Relaxed crystal structures

BiSn3Te4 (R-3m), relaxed in r2SCAN+rVV10:
{"group": "R-3m", "cell": {"a": 4.589, "c": 41.88}, "sites": [["Bi", "3a", 0, 0, 0], ["Sn", "3b", 0, 0, 0.5], ["Sn", "6c", 0, 0, 0.2491], ["Te", "6c", 0, 0, 0.1249], ["Te", "6c", 0, 0, 0.3755]]}

InSn2S4 (C2/m), relaxed in r2SCAN+rVV10:
{"group": "C2/m", "cell": {"a": 13.057, "b": 3.825, "c": 6.985, "beta": 102.41}, "sites": [["In", "2a", 0, 0, 0], ["Sn", "4i", 0.2489, 0, 0.749], ["S", "4i", 0.1368, 0, 0.3536], ["S", "4i", 0.3895, 0, 0.1119]]}

Li3Sn4Se8 (C2/m), relaxed in r2SCAN+rVV10:
{"group": "C2/m", "cell": {"a": 11.079, "b": 11.234, "c": 7.822, "beta": 134.35}, "sites": [["Li", "2a", 0, 0, 0], ["Li", "4e", 0.25, 0.25, 0], ["Sn", "2b", 0, 0.5, 0], ["Sn", "2d", 0, 0.5, 0.5], ["Sn", "4f", 0.25, 0.25, 0.5], ["Se", "4g", 0, 0.2503, 0], ["Se", "4h", 0, 0.2552, 0.5], ["Se", "4i", 0.2444, 0, 0.4924], ["Se", "4i", 0.2634, 0, 0.0223]]}

Li3Sn4Se8 (R-3m), relaxed in r2SCAN+rVV10:
{"group": "R-3m", "cell": {"a": 7.858, "c": 19.417}, "sites": [["Li", "9e", 0.5, 0, 0], ["Sn", "3b", 0, 0, 0.5], ["Sn", "9d", 0.5, 0, 0.5], ["Se", "6c", 0, 0, 0.254], ["Se", "18h", 0.4935, 0.5065, 0.2506]]}
